Relaxed point defects in Ba3CaSn2O6 (P-3m1)

Each is one defect in a periodic cell, named by the atoms that it adds and removes. Nearby atoms may have rearranged, and its site needn't be the most stable one. Unless it was free, the lattice is the bulk crystal's, which may come from another functional.

One O vacancy (Ba18Ca6O35Sn12, charge +2), loosely relaxed in r2SCAN:
71
Lattice="9.1741 5.2967 0 0 10.5934 0 0 0 14.1349" pbc="T T T"
Sn 3.05 1.773 1.017
Sn 0.007 7.05 1.066
Sn 6.128 7.061 1.061
O 7.56 6.066 2.091
O 1.608 6.348 2.086
O 4.552 11.516 2.131
O 1.58 0.95 2.153
O 2.996 3.455 2.157
O 4.665 6.191 2.187
O 9.172 14.053 2.187
O 6.298 8.694 2.269
O 7.879 11.359 2.286
Ba 0.038 3.501 2.525
Ba 6.167 3.601 2.603
Ba 3.033 8.758 2.603
Ca 6.095 10.609 3.432
Ca 0.003 0.032 3.53
Ca 3.031 5.283 3.529
Ba 6.048 6.931 4.427
Ba 0.087 7.188 4.43
Ba 3.208 12.28 4.359
O 1.143 4.571 4.828
O 8.844 7.318 4.835
O 4.583 4.219 4.91
O 7.574 4.385 4.933
O 3.037 7.144 4.931
O 1.71 9.826 4.906
O 6.271 12.316 4.95
O 4.719 9.583 4.952
Sn 3.13 8.861 6.022
Sn 6.125 14.051 6.024
Sn 0.232 3.401 6.133
Ba 3.115 5.371 7.139
Ba 9.142 15.811 7.137
Ba 6.063 10.629 7.207
Sn 2.973 1.817 8.09
Sn 6.119 7.092 8.103
Sn 9.152 12.345 8.105
O 4.5 11.53 9.118
O 1.558 0.916 9.194
O 3.047 3.495 9.193
O 1.476 6.214 9.178
O 4.643 6.216 9.191
O 7.593 6.216 9.177
O -0.001 8.767 9.188
O 6.127 8.776 9.23
O 7.698 11.498 9.233
Ba 6.092 3.561 9.727
Ba 3.019 8.837 9.73
Ba 9.123 8.859 9.763
Ca 3.043 5.315 10.619
Ca 9.153 5.304 10.619
Ca 6.091 10.611 10.621
Ba 3.04 1.781 11.5
Ba 6.096 7.062 11.506
Ba 9.169 12.382 11.506
O 1.453 4.392 11.977
O 4.641 4.391 11.98
O 3.063 7.145 11.991
O 9.159 7.141 11.978
O 1.574 9.674 11.98
O 4.514 9.714 11.999
O 7.681 9.688 12.006
O 6.077 12.423 12.001
O 7.576 14.962 11.987
Sn 6.1 3.534 13.102
Sn 3.049 8.844 13.099
Sn 9.171 8.831 13.097
Ba 3.083 5.31 14.118
Ba 0 10.566 14.118
Ba 6.131 10.585 14.08

One O vacancy (Ba18Ca6O35Sn12, charge +1, atomic moments summing to 0.5 μB), loosely relaxed in r2SCAN:
71
Lattice="9.1741 5.2967 0 0 10.5934 0 0 0 14.1349" pbc="T T T"
Sn 3.067 12.357 1.029
Sn 0.004 7.045 1.066
Sn 6.128 7.067 1.059
O 2.995 3.46 2.142
O 7.577 6.083 2.071
O 1.621 6.359 2.069
O 1.602 11.499 2.143
O 4.685 6.177 2.187
O 4.565 11.538 2.156
O 9.148 14.04 2.188
O 6.281 8.705 2.264
O 7.884 11.331 2.278
Ba 0.041 3.493 2.542
Ba 6.143 3.592 2.62
Ba 3.032 8.788 2.619
Ca 3.033 5.291 3.529
Ca 9.171 5.32 3.53
Ca 6.093 10.615 3.481
Ba 6.079 6.961 4.44
Ba 0.076 7.149 4.44
Ba 3.099 12.342 4.404
O 1.233 4.538 4.81
O 8.931 7.255 4.817
O 4.586 4.242 4.914
O 7.551 4.421 4.929
O 3.018 7.144 4.929
O 4.665 9.598 4.944
O 1.679 9.793 4.913
O 6.257 12.357 4.946
Sn 3.109 8.85 6.036
Sn 9.064 8.895 6.002
Sn 6.123 14.078 6.036
Ba 3.046 5.298 7.1
Ba 9.168 5.314 7.098
Ba 6.041 10.642 7.2
Sn 3.036 1.781 8.096
Sn 6.104 7.074 8.095
Sn 9.161 12.367 8.097
O 1.581 0.919 9.209
O 3.052 3.473 9.208
O 1.464 6.211 9.193
O 4.641 6.195 9.194
O 7.594 6.237 9.193
O 0.011 8.78 9.188
O 6.092 8.765 9.225
O 4.516 11.524 9.223
O 7.695 11.528 9.228
Ba 6.099 3.547 9.722
Ba 3.036 8.835 9.723
Ba 9.166 8.833 9.716
Ca 3.053 5.305 10.606
Ca 9.166 5.3 10.605
Ca 6.113 10.598 10.625
Ba 3.056 1.77 11.492
Ba 6.11 7.065 11.496
Ba 9.172 12.369 11.494
O 0.002 1.832 11.979
O 1.468 4.387 11.977
O 4.653 4.374 11.977
O 3.083 7.136 11.995
O 1.592 9.665 11.977
O 4.541 9.691 12.021
O 7.696 9.673 12.004
O 6.116 12.411 12.024
O 7.592 14.954 11.991
Sn 0.012 3.525 13.088
Sn 6.113 3.531 13.108
Sn 3.059 8.833 13.107
Ba 3.087 5.305 14.116
Ba 0.008 10.563 14.116
Ba 6.143 10.579 14.1

One Ba vacancy (Ba17Ca6O36Sn12, charge -2), loosely relaxed in r2SCAN:
71
Lattice="9.1741 5.2967 0 0 10.5934 0 0 0 14.1349" pbc="T T T"
Ba 3.062 5.299 0.002
Ba 6.11 10.591 0
Sn 3.002 1.763 1.074
Sn 6.146 7.017 1.075
Sn 0.025 7.109 1.075
O 3.475 3.484 2.107
O 1.286 5.85 2.109
O 4.423 6.557 2.108
O 6.426 8.764 2.118
O 4.374 11.238 2.121
O 7.545 11.765 2.112
O 1.52 1.303 2.365
O 7.287 5.962 2.362
O 0.364 8.626 2.362
Ba 9.143 8.792 2.6
Ba 3.035 8.871 2.597
Ba 6.166 14.12 2.601
Ca 0 0.001 3.448
Ca 3.06 5.296 3.502
Ca 6.115 10.592 3.512
Ba 0 7.032 4.448
Ba 3.08 1.78 4.456
Ba 6.09 7.074 4.454
O 1.619 4.126 4.929
O 4.795 4.641 4.932
O 2.754 7.131 4.932
O 4.669 9.447 4.93
O 7.833 9.919 4.929
O 5.841 12.42 4.925
O 8.836 7.12 4.959
O 1.746 9.971 4.959
O 7.762 14.693 4.959
Sn 3.055 8.835 6.012
Sn 9.169 8.823 6.008
Sn 6.124 14.122 6.008
Ba 0.001 0 7.067
Ba 3.057 5.296 7.063
Ba 6.114 10.592 7.072
Sn 3.05 1.767 8.123
Sn 0.003 7.066 8.127
Sn 6.119 7.054 8.125
O 1.414 1.196 9.175
O 3.332 3.468 9.209
O 7.429 5.917 9.175
O 1.34 5.971 9.205
O 4.503 6.442 9.203
O 0.338 8.768 9.176
O 6.419 8.759 9.204
O 4.378 11.251 9.203
O 7.554 11.764 9.205
Ba 6.094 3.518 9.69
Ba 3.084 8.816 9.683
Ba 9.173 8.857 9.689
Ca 3.059 5.297 10.624
Ca 6.114 10.594 10.634
Ca 0 10.592 10.687
Ba 3.007 1.771 11.538
Ba 6.139 7.017 11.535
Ba 0.031 7.095 11.535
O 8.81 7.263 11.775
O 1.887 9.926 11.774
O 7.657 14.586 11.774
O 1.629 4.124 12.025
O 4.799 4.652 12.018
O 2.748 7.125 12.018
O 4.751 9.332 12.028
O 7.886 10.038 12.029
O 5.698 12.404 12.031
Sn 9.15 8.779 13.062
Sn 3.028 8.872 13.062
Sn 6.172 14.126 13.059

One Ba vacancy (Ba17Ca6O36Sn12, charge -1, atomic moments summing to 0.7 μB), loosely relaxed in r2SCAN:
71
Lattice="9.1741 5.2967 0 0 10.5934 0 0 0 14.1349" pbc="T T T"
Ba 6.117 10.594 0.004
Sn 2.997 1.752 1.102
Sn 6.171 7.008 1.098
Sn 0.029 7.125 1.095
O 3.468 3.488 2.078
O 1.293 5.858 2.088
O 4.426 6.555 2.069
O 6.429 8.765 2.106
O 4.384 11.239 2.109
O 7.551 11.765 2.101
O 1.517 1.293 2.371
O 7.294 5.96 2.382
O 0.365 8.63 2.377
Ba 9.157 8.79 2.604
Ba 3.041 8.873 2.613
Ba 6.168 14.116 2.606
Ca 3.064 5.296 3.497
Ca 0.002 10.593 3.476
Ca 6.119 10.593 3.517
Ba 0.002 7.034 4.479
Ba 6.089 7.076 4.472
Ba 3.084 12.372 4.459
O 1.618 4.128 4.912
O 4.798 4.637 4.916
O 2.762 7.13 4.913
O 4.674 9.45 4.923
O 7.838 9.915 4.919
O 5.843 12.423 4.917
O 8.836 7.126 4.96
O 1.751 9.974 4.962
O 7.759 14.69 4.961
Sn 0.001 3.531 6.008
Sn 3.061 8.83 6.001
Sn 6.12 14.122 6.009
Ba 3.057 5.294 7.062
Ba 9.17 5.294 7.068
Ba 6.121 10.596 7.075
Sn 3.053 1.768 8.134
Sn 6.112 7.059 8.13
Sn 9.172 12.359 8.125
O 1.411 1.198 9.174
O 3.331 3.468 9.221
O 7.421 5.918 9.175
O 1.336 5.976 9.216
O 4.501 6.441 9.214
O 0.338 8.762 9.177
O 6.413 8.757 9.223
O 4.378 11.251 9.22
O 7.558 11.76 9.225
Ba 6.092 3.517 9.658
Ba -0.001 3.56 9.663
Ba 3.084 8.814 9.673
Ca 3.054 5.298 10.619
Ca 6.111 10.592 10.64
Ca 9.171 5.295 10.66
Ba 3.002 1.769 11.526
Ba 6.131 7.019 11.529
Ba 0.021 7.097 11.535
O 8.807 7.258 11.759
O 1.876 9.929 11.756
O 7.653 14.594 11.761
O 1.625 4.123 12.036
O 4.791 4.647 12.023
O 2.746 7.123 12.032
O 7.88 10.032 12.049
O 4.748 9.336 12.069
O 5.705 12.404 12.054
Sn 9.145 8.764 13.038
Sn 3.002 8.881 13.036
Sn 6.177 14.137 13.038
Ba 3.058 5.296 14.131

One Sn vacancy (Ba18Ca6O36Sn11, charge -2), loosely relaxed in r2SCAN:
71
Lattice="9.1741 5.2967 0 0 10.5934 0 0 0 14.1349" pbc="T T T"
Ba 3.009 5.274 0.028
Ba 9.168 5.345 0.027
Ba 6.145 10.576 0.029
Sn 3.027 1.806 1.048
Sn 6.158 7.07 1.051
Sn 9.146 12.32 1.051
O 4.801 5.917 2.025
O 4.696 11.802 2.038
O 8.837 14.071 2.028
O 1.645 6.543 2.1
O 5.734 8.76 2.095
O 1.777 11.185 2.091
O 2.791 3.476 2.18
O 7.72 6.442 2.187
O 7.818 11.284 2.184
Ba 3.051 8.827 2.624
Ba 6.114 14.12 2.633
Ba 0.002 3.53 3.287
Ca 3.089 5.365 3.525
Ca 0.043 10.532 3.524
Ca 6.035 10.587 3.53
Ba 3.013 1.853 4.482
Ba 6.214 7.057 4.484
Ba 9.124 12.279 4.485
O 4.537 4.164 4.924
O 7.464 4.583 4.935
O 3.578 7.196 4.897
O 1.391 9.19 4.897
O 4.208 10.099 4.913
O 6.362 12.429 4.941
O 0.49 1.593 4.97
O 1.431 4.924 4.973
O 7.252 9.368 4.967
Sn 3.06 8.823 5.987
Sn 6.119 14.124 6.029
Ba 0.04 0.082 6.935
Ba 2.977 5.277 6.935
Ba 6.185 10.519 6.94
Sn 6.091 7.027 8.105
Sn 3.103 12.348 8.098
Sn 9.17 12.4 8.105
O 1.488 6.184 9.14
O 7.646 6.234 9.146
O 1.579 0.938 9.176
O 3.033 3.476 9.184
O 6.205 8.758 9.168
O 7.753 11.417 9.183
O 4.501 11.524 9.309
O 4.716 6.226 9.36
O 0.026 8.698 9.354
Ba 9.161 8.831 9.627
Ba 6.097 3.555 9.734
Ba 3.031 8.826 9.718
Ca 0.004 0.006 10.58
Ca 3.049 5.303 10.582
Ca 6.119 10.582 10.575
Ba 2.998 1.811 11.484
Ba 6.208 7.108 11.485
Ba 9.165 12.259 11.486
O 1.439 4.363 11.92
O 9.134 7.161 11.928
O 4.57 4.292 12.011
O 7.519 4.49 11.983
O 2.855 7.135 11.986
O 4.602 9.528 11.972
O 7.714 9.686 11.969
O 1.667 9.841 12.005
O 6.201 12.428 11.972
Sn 0 3.531 13.094
Sn 6.112 3.529 13.101
Sn 3.055 8.83 13.094

One interstitial O atom (Ba18Ca6O37Sn12, charge -2), loosely relaxed in r2SCAN:
73
Lattice="9.1741 5.2967 0 0 10.5934 0 0 0 14.1349" pbc="T T T"
Ba 3.036 5.286 0.032
Ba 6.164 10.742 0.031
O 7.623 13.217 0.036
Ba 9.085 15.717 0.041
Sn 0.126 6.993 1.097
Sn 6.124 7.054 1.082
Sn 3.052 12.344 1.074
O 7.765 6.426 2.145
O 2.723 3.441 2.167
O 4.856 5.948 2.23
O 5.861 8.74 2.205
O 1.791 11.231 2.227
O 7.938 11.22 2.24
O 4.701 11.789 2.162
O 9.145 13.997 2.274
O 1.711 6.445 2.403
Ba 6.306 14.043 2.49
Ba 0.015 3.534 2.66
Ba 3.034 8.774 2.687
Ca 3.133 5.242 3.592
Ca 0.051 10.571 3.572
Ca 6.145 10.575 3.555
Ba 0.077 7.025 4.464
Ba 6.143 7.025 4.454
Ba 3.088 12.351 4.452
O 7.452 4.628 4.927
O 6.439 12.396 4.941
O 0.287 1.806 4.977
O 4.503 4.064 4.997
O 1.35 4.581 5.006
O 3.414 7.115 5.026
O 1.464 9.411 5.036
O 7.559 9.387 4.974
O 4.392 9.948 4.976
Sn 6.156 14.095 6.017
Sn 3.103 8.827 6.092
Sn 9.17 8.795 6.067
Ba 3.04 5.285 7.101
Ba 6.11 10.593 7.096
Ba 9.144 15.868 7.111
Sn 2.97 1.742 8.111
Sn 6.079 7.073 8.136
Sn 9.091 12.373 8.193
O 2.662 3.456 9.17
O 4.727 5.987 9.197
O 1.576 6.505 9.192
O 7.687 6.478 9.236
O 5.783 8.76 9.233
O 1.686 11.221 9.24
O 4.614 11.756 9.153
O 7.802 11.243 9.288
O 8.811 14.063 9.276
Ba 5.999 3.552 9.736
Ba 2.981 8.81 9.744
Ba 9.1 8.838 9.753
Ca 2.94 5.33 10.608
Ca 6.015 10.596 10.629
Ca 9.103 5.293 10.657
Ba 3.046 1.807 11.519
Ba 6.06 7.04 11.547
Ba 8.942 12.413 11.725
O 4.365 4.137 11.805
O 6.088 12.47 11.925
O 0.213 1.829 12.013
O 1.219 4.622 11.971
O 7.311 4.646 11.978
O 3.35 7.133 12.029
O 1.367 9.368 12.04
O 4.277 9.936 11.98
O 7.484 9.452 12.057
Sn 5.946 3.577 13.12
Sn 3.017 8.816 13.126
Sn 9.123 8.816 13.118

One interstitial O atom (Ba18Ca6O37Sn12, charge -1, atomic moments summing to 0.7 μB), loosely relaxed in r2SCAN:
73
Lattice="9.1741 5.2967 0 0 10.5934 0 0 0 14.1349" pbc="T T T"
Ba 3.039 5.282 0.034
Ba 6.146 10.696 0.027
O 7.632 13.226 0.031
Ba 9.104 15.765 0.042
Sn 0.067 7.029 1.143
Sn 6.123 7.045 1.08
Sn 3.063 12.341 1.082
O 2.732 3.439 2.165
O 4.842 5.92 2.197
O 7.75 6.424 2.158
O 5.834 8.742 2.171
O 1.773 11.228 2.196
O 7.932 11.203 2.239
O 4.708 11.786 2.164
O 1.696 6.424 2.282
O 9.109 13.999 2.311
Ba 6.265 14.063 2.54
Ba 0.014 3.506 2.664
Ba 3.033 8.793 2.687
Ca 3.109 5.246 3.581
Ca 0.041 10.582 3.591
Ca 6.137 10.571 3.558
Ba 0.057 7.036 4.506
Ba 6.123 7.031 4.457
Ba 3.085 12.349 4.452
O 7.436 4.64 4.94
O 6.444 12.408 4.936
O 0.303 1.816 4.981
O 4.5 4.074 4.98
O 1.333 4.603 4.988
O 3.371 7.114 4.991
O 1.453 9.417 5.035
O 7.551 9.376 4.969
O 4.384 9.938 4.967
Sn 6.141 14.099 6.024
Sn 3.091 8.82 6.077
Sn 9.169 8.804 6.066
Ba 3.034 5.289 7.104
Ba 9.14 5.277 7.113
Ba 6.11 10.59 7.094
Sn 2.983 1.75 8.126
Sn 6.075 7.063 8.139
Sn 9.105 12.366 8.183
O 2.701 3.456 9.213
O 4.737 5.968 9.217
O 1.57 6.499 9.231
O 7.694 6.491 9.237
O 5.768 8.754 9.227
O 1.692 11.226 9.243
O 4.624 11.747 9.161
O 7.814 11.229 9.272
O 8.803 14.054 9.274
Ba 6.015 3.541 9.699
Ba 2.991 8.815 9.747
Ba 9.119 8.835 9.749
Ca 2.961 5.324 10.624
Ca 9.11 5.298 10.648
Ca 6.032 10.583 10.614
Ba 3.041 1.78 11.518
Ba 6.057 7.062 11.537
Ba 8.985 12.399 11.666
O 4.381 4.15 11.92
O 6.137 12.465 11.889
O 0.239 1.829 12.039
O 1.232 4.651 12.009
O 7.317 4.666 11.971
O 3.341 7.133 12.038
O 1.368 9.379 12.037
O 7.495 9.444 12.049
O 4.303 9.939 12.014
Sn 6.008 3.541 13.064
Sn 3.011 8.823 13.121
Sn 9.123 8.824 13.125

One interstitial Ca atom (Ba18Ca7O36Sn12, charge +2), loosely relaxed in r2SCAN:
73
Lattice="9.1741 5.2967 0 0 10.5934 0 0 0 14.1349" pbc="T T T"
Sn 0.255 7.059 0.97
Sn 6.112 7.236 1.041
Sn 3.054 1.776 1.051
O 8.08 11.01 1.844
Ca 6.685 12.583 1.977
O 8.568 13.938 2.041
O 4.555 6.377 2.069
O 4.669 11.606 2.069
O 2.92 3.501 2.176
O 7.581 6.403 2.219
O 5.958 8.846 2.22
O 1.676 11.332 2.158
O 1.636 6.635 2.327
Ba 0.028 3.437 2.628
Ba 3.158 8.868 2.643
Ba 5.889 4.441 2.791
Ca 2.973 5.377 3.61
Ca 9.167 15.87 3.553
Ca 6.064 10.477 3.702
O 6.502 12.657 4.293
Ba 3.039 1.815 4.438
Ba 0.066 7.04 4.469
Ba 6.142 7.268 4.633
O 0.268 1.845 4.913
O 1.313 4.623 4.932
O 1.421 9.38 4.883
O 4.481 4.163 4.998
O 7.368 4.804 5.014
O 3.405 7.158 5.017
O 7.573 9.503 5.04
O 4.369 9.971 5.02
Sn 6.168 13.99 5.865
Sn 0.038 3.52 6.064
Sn 3 8.853 6.068
Ba 3.067 5.28 7.129
Ba 9.164 5.292 7.112
Ba 6.093 10.516 7.236
Sn 3.039 12.326 8.132
Sn 9.171 12.315 8.128
Sn 6.114 7.013 8.155
O 2.767 3.423 9.233
O 4.814 5.867 9.221
O 1.609 6.449 9.238
O 7.726 6.442 9.246
O 5.779 8.716 9.22
O 1.724 11.219 9.23
O 7.845 11.203 9.217
O 4.669 11.738 9.223
O 8.833 14.016 9.198
Ba 0.012 3.472 9.715
Ba 3.027 8.796 9.705
Ba 6.104 14.057 9.698
Ca 3.053 5.249 10.614
Ca 6.108 10.538 10.599
Ca 9.153 15.833 10.615
Ba 0.002 7.005 11.5
Ba 6.109 6.987 11.51
Ba 3.032 12.318 11.512
O 0.302 1.764 12.012
O 1.311 4.588 12.018
O 3.347 7.076 12.027
O 7.554 9.329 11.98
O 1.403 9.353 12.016
O 4.338 9.872 11.963
O 4.492 4.065 12.051
O 7.415 4.58 12.066
O 6.418 12.342 12.051
Sn 0.002 3.458 13.094
Sn 3.022 8.778 13.093
Sn 6.102 14.042 13.115
Ba 6.057 10.362 13.927
Ba 3.068 5.258 14.079
Ba 9.158 15.875 14.106

One interstitial Ca atom (Ba18Ca7O36Sn12, charge +1, atomic moments summing to 0.4 μB), loosely relaxed in r2SCAN:
73
Lattice="9.1741 5.2967 0 0 10.5934 0 0 0 14.1349" pbc="T T T"
Sn 3.058 1.771 1.046
Sn 0.239 7.034 0.978
Sn 6.119 7.215 1.015
O 8.064 11.012 1.895
Ca 6.648 12.578 1.962
O 8.553 13.931 2.04
O 4.635 11.575 2.111
O 2.944 3.497 2.185
O 4.539 6.438 2.163
O 7.598 6.429 2.245
O 1.66 11.351 2.156
O 1.628 6.643 2.336
O 5.946 8.83 2.254
Ba 0.012 3.421 2.609
Ba 3.177 8.866 2.64
Ba 5.89 4.472 2.739
Ca 9.164 15.87 3.55
Ca 2.974 5.385 3.615
Ca 6.072 10.472 3.701
O 6.486 12.663 4.29
Ba 3.052 1.818 4.437
Ba 0.048 7.04 4.463
Ba 6.129 7.261 4.608
O 0.282 1.846 4.914
O 1.31 4.627 4.936
O 1.412 9.38 4.887
O 4.479 4.172 4.996
O 7.371 4.804 5.008
O 3.391 7.156 5.049
O 4.37 9.971 5.031
O 7.573 9.499 5.056
Sn 6.164 13.995 5.855
Sn 0.044 3.517 6.069
Sn 2.99 8.861 6.073
Ba 3.069 5.277 7.128
Ba 9.158 5.299 7.107
Ba 6.095 10.522 7.229
Sn 0.007 7.017 8.113
Sn 3.033 12.325 8.122
Sn 6.116 7.008 8.167
O 2.764 3.422 9.224
O 4.814 5.867 9.227
O 1.616 6.452 9.232
O 5.774 8.718 9.217
O 1.725 11.218 9.225
O 7.852 11.2 9.193
O 4.66 11.723 9.205
O 8.844 14.016 9.178
O 7.733 6.444 9.253
Ba 0.013 3.475 9.713
Ba 3.033 8.793 9.721
Ba 6.107 14.044 9.712
Ca 3.059 5.247 10.62
Ca 6.109 10.541 10.597
Ca 9.162 15.827 10.613
Ba 3.046 12.321 11.526
Ba 9.16 12.307 11.498
Ba 6.127 6.962 11.553
O 7.585 9.363 11.95
O 0.289 1.768 12.014
O 4.484 4.033 12.028
O 7.439 4.525 12.02
O 1.319 4.585 11.989
O 3.366 7.083 12.024
O 1.404 9.346 12.018
O 4.34 9.884 11.971
O 6.423 12.363 11.96
Sn 0.011 3.474 13.097
Sn 3.026 8.783 13.094
Sn 6.097 14.036 13.13
Ba 6.078 10.37 13.938
Ba 3.132 5.254 14.089
Ba 9.095 5.289 14.112

One interstitial Sn atom (Ba18Ca6O36Sn13, charge +4), loosely relaxed in r2SCAN:
73
Lattice="9.1741 5.2967 0 0 10.5934 0 0 0 14.1349" pbc="T T T"
Sn 3.049 1.849 1.031
Sn 6.21 7.023 0.976
Sn 9.136 12.328 1.011
O 4.724 6.012 2.041
O 1.477 6.099 2.072
O 7.644 6.229 2.123
O 7.697 11.427 2.123
Ba 3.245 8.01 2.166
O 5.974 8.66 2.193
O 9.171 13.99 2.207
O 3.145 3.364 2.307
O 4.304 11.254 2.252
O 1.65 11.465 2.307
Ba 6.198 3.598 2.624
Ba 9.138 8.861 2.655
Ca 3.062 5.296 3.53
Ca 9.036 5.297 3.538
Sn 2.932 10.588 3.535
Ca 6.189 10.593 3.53
Ba 9.161 12.303 4.406
Ba 6.21 7.005 4.456
O 3.098 7.228 4.748
O 1.649 9.73 4.78
O 4.309 9.902 4.796
O 5.981 12.538 4.833
O 0.063 1.888 4.895
Ba 3.183 2.587 4.889
O 7.579 4.459 4.945
O 7.645 9.675 4.943
O 1.44 4.52 4.964
O 4.673 4.569 5.062
Sn 3.054 8.734 6.037
Sn 9.132 8.862 6.057
Sn 6.19 14.159 6.078
Ba 9.145 5.398 7.177
Ba 6.139 10.679 7.184
Ba 3.039 5.403 7.251
Sn 0.001 7.114 8.09
Sn 6.093 7.108 8.091
Sn 3.044 12.343 8.167
O 6.153 8.823 9.147
O 3.081 3.511 9.159
O 1.467 6.288 9.231
O 4.61 6.314 9.228
O 7.577 6.261 9.182
O 7.679 11.582 9.179
O 9.166 14.121 9.153
O 1.552 0.976 9.271
O 4.527 11.529 9.258
Ba 3.043 8.824 9.713
Ba 9.159 8.798 9.721
Ba 6.107 14.092 9.724
Ca 3.05 5.295 10.601
Ca 9.137 5.295 10.6
Ca 6.13 10.588 10.6
Ba 3.053 1.765 11.481
Ba 6.113 7.089 11.475
Ba 9.165 12.385 11.481
O 1.569 9.644 11.934
O 4.54 9.619 11.937
O 1.485 4.274 11.968
O 4.626 4.301 11.976
O 3.028 7.079 12.042
O 7.692 9.623 12.021
O 6.11 12.357 12.044
O 7.591 14.898 12.019
O 9.122 7.059 12.054
Sn 3.046 8.838 13.04
Sn 0.004 3.477 13.108
Sn 6.096 14.069 13.108
Ba 3.043 5.19 13.953
Ba 6.146 10.501 14.021
Ba 9.157 15.783 14.019

One interstitial Sn atom (Ba18Ca6O36Sn13, charge +2), loosely relaxed in r2SCAN:
73
Lattice="9.1741 5.2967 0 0 10.5934 0 0 0 14.1349" pbc="T T T"
Sn 6.115 7.272 1.017
Sn 3.051 12.327 1.043
Sn 9.172 12.333 1.041
Sn 6.1 12.381 2.029
O 1.471 6.234 2.143
O 4.561 6.442 2.094
O 7.674 6.43 2.081
O 1.574 0.966 2.16
O 3.291 3.408 2.179
O 4.455 11.169 2.211
O 7.764 11.183 2.199
O 8.968 14 2.193
O 6.141 8.787 2.312
Ba 6.112 4.523 2.69
Ba 3.089 8.772 2.671
Ba 9.129 8.774 2.659
Ca 3.018 5.309 3.545
Ca 0.041 10.603 3.55
Ca 6.114 10.31 3.86
O 6.119 12.612 4.16
Ba 2.973 1.783 4.432
Ba 0.083 7.052 4.431
Ba 6.143 7.181 4.652
O 0.04 1.839 4.937
O 1.453 4.38 4.877
O 2.973 7.129 4.938
O 1.598 9.687 4.901
O 4.659 4.527 5.006
O 7.545 4.564 5.005
O 4.54 9.605 5.152
O 7.689 9.623 5.163
Sn 6.117 13.984 5.813
Sn 0.103 3.497 6.109
Sn 2.957 8.788 6.112
Ba 0.015 0.013 7.111
Ba 3.044 5.308 7.111
Ba 6.113 10.542 7.273
Sn 0 7.049 8.106
Sn 6.116 7.054 8.129
Sn 3.06 12.351 8.108
O 3.044 3.477 9.172
O 1.47 6.241 9.24
O 4.663 6.185 9.231
O 7.604 6.234 9.222
O 6.098 8.764 9.225
O 1.614 11.508 9.245
O 7.694 11.54 9.247
O 4.559 11.57 9.245
O 9.169 14.069 9.165
Ba 0.042 3.493 9.727
Ba 3.013 8.792 9.73
Ba 6.112 14.098 9.69
Ca 3.049 5.281 10.594
Ca 0.015 10.577 10.589
Ca 6.117 10.6 10.592
Ba 3.084 1.799 11.487
Ba 6.127 7.009 11.475
Ba 9.158 12.391 11.484
O 4.62 4.296 11.925
O 4.499 9.615 11.938
O 7.723 9.595 11.937
O 7.591 14.92 11.897
O 0.013 1.773 12.041
O 1.505 4.305 11.996
O 3.047 7.073 12.043
O 1.541 9.586 12.006
O 6.127 12.384 12.118
Sn 0.027 3.492 13.102
Sn 6.124 3.598 13.092
Sn 3.034 8.792 13.107
Ba 6.123 10.337 13.815
Ba 3.081 5.273 14.084
Ba 9.151 15.868 14.081

O in place of one Ba atom (Ba17Ca6O37Sn12, charge -2), loosely relaxed in r2SCAN:
72
Lattice="9.1741 5.2967 0 0 10.5934 0 0 0 14.1349" pbc="T T T"
Ba 3.161 5.287 0.066
Ba 6.225 10.487 0.055
O 8.317 8.784 0.34
Sn 6.199 7.011 1.091
Sn 3.032 12.272 1.067
Sn 9.156 12.358 1.092
O 2.77 3.428 2.113
O 1.645 6.422 2.116
O 5.695 8.725 2.13
O 4.766 11.796 2.064
O 4.814 5.887 2.188
O 7.876 11.223 2.231
O 8.879 13.914 2.347
O 7.639 6.513 2.405
O 1.916 11.219 2.375
Ba 3.007 8.772 2.595
Ba 6.181 14.115 2.596
Ba 0.027 3.459 2.655
Ca 0.022 10.56 3.448
Ca 3.06 5.245 3.529
Ca 6.107 10.542 3.509
Ba 6.076 7.01 4.451
Ba 3.106 12.326 4.457
Ba 9.169 12.31 4.462
O 3.313 7.071 4.94
O 7.547 9.357 4.944
O 4.365 9.889 4.932
O 0.362 1.769 4.986
O 4.501 4.107 4.955
O 1.343 4.592 4.98
O 7.443 4.595 4.957
O 1.414 9.352 4.969
O 6.379 12.373 4.951
Sn 3.045 8.774 6.017
Sn 9.172 8.768 6.022
Sn 6.12 14.086 6.022
Ba 0.001 10.531 7.036
Ba 6.101 10.54 7.036
Ba 3.058 5.252 7.062
Sn 0.014 7.023 8.112
Sn 6.108 6.983 8.112
Sn 3.052 12.317 8.115
O 5.806 8.715 9.134
O 1.755 11.152 9.149
O 7.832 11.207 9.134
O 2.734 3.411 9.226
O 4.795 5.897 9.24
O 1.595 6.394 9.248
O 7.763 6.461 9.171
O 4.669 11.719 9.199
O 8.85 14.003 9.193
Ba 9.161 8.774 9.501
Ba 3.082 8.742 9.664
Ba 6.109 14.064 9.672
Ca 3.059 5.229 10.647
Ca 0.019 10.529 10.649
Ca 6.115 10.547 10.56
Ba 6.099 6.995 11.517
Ba 3.148 12.222 11.534
Ba 9.164 12.394 11.539
O 0.521 1.872 11.74
O 7.604 9.304 11.691
O 7.313 4.585 11.767
O 1.549 9.271 11.766
O 4.452 3.981 12.012
O 3.437 7.053 12.008
O 4.438 9.847 12.007
O 6.45 12.359 11.983
O 1.337 4.758 12.21
Sn 9.161 8.732 12.771
Sn 3.028 8.78 13.057
Sn 6.175 14.103 13.05
